Relaxed structures: β-Al1.25In0.25Ga0.5O3/β-Ga2O3 on β-AlGaO3(−201)

Each layer is strained to the substrate's lattice, and an alloy is one ordered cell. In a superlattice, the layers' middles were held while the interfaces relaxed.

A superlattice of the two layers (Al15Ga30In3O72), relaxed in r2SCAN:
120
Lattice="14.4621 0 0 0 2.974 0 5.8276 0 28.3299" pbc="T T T"
Ga 2.153 1.487 0.069
O 10.591 1.487 0.945
O 12.849 0 0.987
O 3.084 0 1.137
O 8.155 0 1.224
O 0.683 1.487 1.305
O 5.589 1.487 1.257
Al 14.39 0 1.847
Ga 7.285 1.487 1.835
Ga 10.822 1.487 2.779
Al 3.326 0 2.923
O 9.935 0 3.356
O 2.528 1.487 3.436
O 14.655 0 3.632
O 7.174 1.487 3.671
O 12.41 1.487 3.658
O 4.849 0 3.801
Al 13.033 0 4.643
Al 1.135 1.487 4.628
In 8.32 0 4.703
Al 5.507 1.487 4.745
O 1.766 0 5.648
O 13.945 1.487 5.588
O 6.424 0 5.791
O 11.611 0 5.855
O 9.027 1.487 5.939
O 4.105 1.487 5.964
Al 3.332 0 6.494
Ga 10.741 1.487 6.484
Ga 14.209 1.487 7.429
Al 6.696 0 7.579
O 13.325 0 8.021
O 5.915 1.487 8.116
O 3.579 0 8.296
O 10.579 1.487 8.328
O 15.788 1.487 8.331
O 8.226 0 8.466
Al 1.958 0 9.306
Al 4.526 1.487 9.329
In 11.727 0 9.398
Al 8.89 1.487 9.403
O 5.167 0 10.314
O 2.866 1.487 10.306
O 9.828 0 10.469
O 15 0 10.518
O 12.453 1.487 10.633
O 7.507 1.487 10.666
Al 6.714 0 11.175
Ga 14.17 1.487 11.203
Ga 2.985 1.487 12.182
Al 10.134 0 12.256
O 16.545 0 12.773
O 9.355 1.487 12.799
O 6.854 0 12.986
O 11.701 0 13.092
O 4.584 1.487 13.055
O 14.118 1.487 13.058
Al 5.225 0 14.028
Ga 7.866 1.487 14.016
Al 12.395 1.487 14.013
Ga 15.1 0 14.08
O 13.341 0 15.035
O 6.124 1.487 15.027
O 8.502 0 15.083
O 15.759 1.487 15.117
O 3.819 0 15.254
O 11.035 1.487 15.296
Ga 10.155 0 15.894
Ga 17.422 1.487 15.894
Ga 13.547 0 16.889
Ga 6.331 1.487 16.885
O 5.48 0 17.525
O 12.714 1.487 17.543
O 15.182 0 17.724
O 7.956 1.487 17.725
O 10.314 0 17.763
O 17.553 1.487 17.759
Ga 4.042 0 18.81
Ga 8.584 0 18.776
Ga 11.273 1.487 18.81
Ga 15.807 1.487 18.771
O 16.768 0 19.826
O 9.537 1.487 19.826
O 11.888 0 19.871
O 4.657 1.487 19.871
O 7.144 0 20.064
O 14.375 1.487 20.064
Ga 13.521 0 20.689
Ga 6.29 1.487 20.689
Ga 16.941 0 21.678
Ga 9.71 1.487 21.678
O 8.855 0 22.303
O 16.086 1.487 22.303
O 13.694 0 22.541
O 18.574 0 22.496
O 6.463 1.487 22.541
O 11.343 1.487 22.496
Ga 7.397 0 23.556
Ga 11.958 0 23.557
Ga 14.648 1.487 23.551
Ga 19.189 1.487 23.557
O 12.92 1.487 24.549
O 5.667 0 24.593
O 8.001 1.487 24.618
O 15.245 0 24.653
O 10.525 0 24.839
O 17.731 1.487 24.805
Ga 9.632 1.487 25.401
Ga 16.897 0 25.456
Ga 5.803 0 26.446
Ga 13.24 1.487 26.363
O 12.399 0 26.992
O 19.41 1.487 27.065
O 9.676 1.487 27.243
O 14.845 1.487 27.223
O 7.388 0 27.336
O 17.171 0 27.297
In 10.776 0 28.307
Ga 15.443 0 28.287
Al 18.064 1.487 28.304
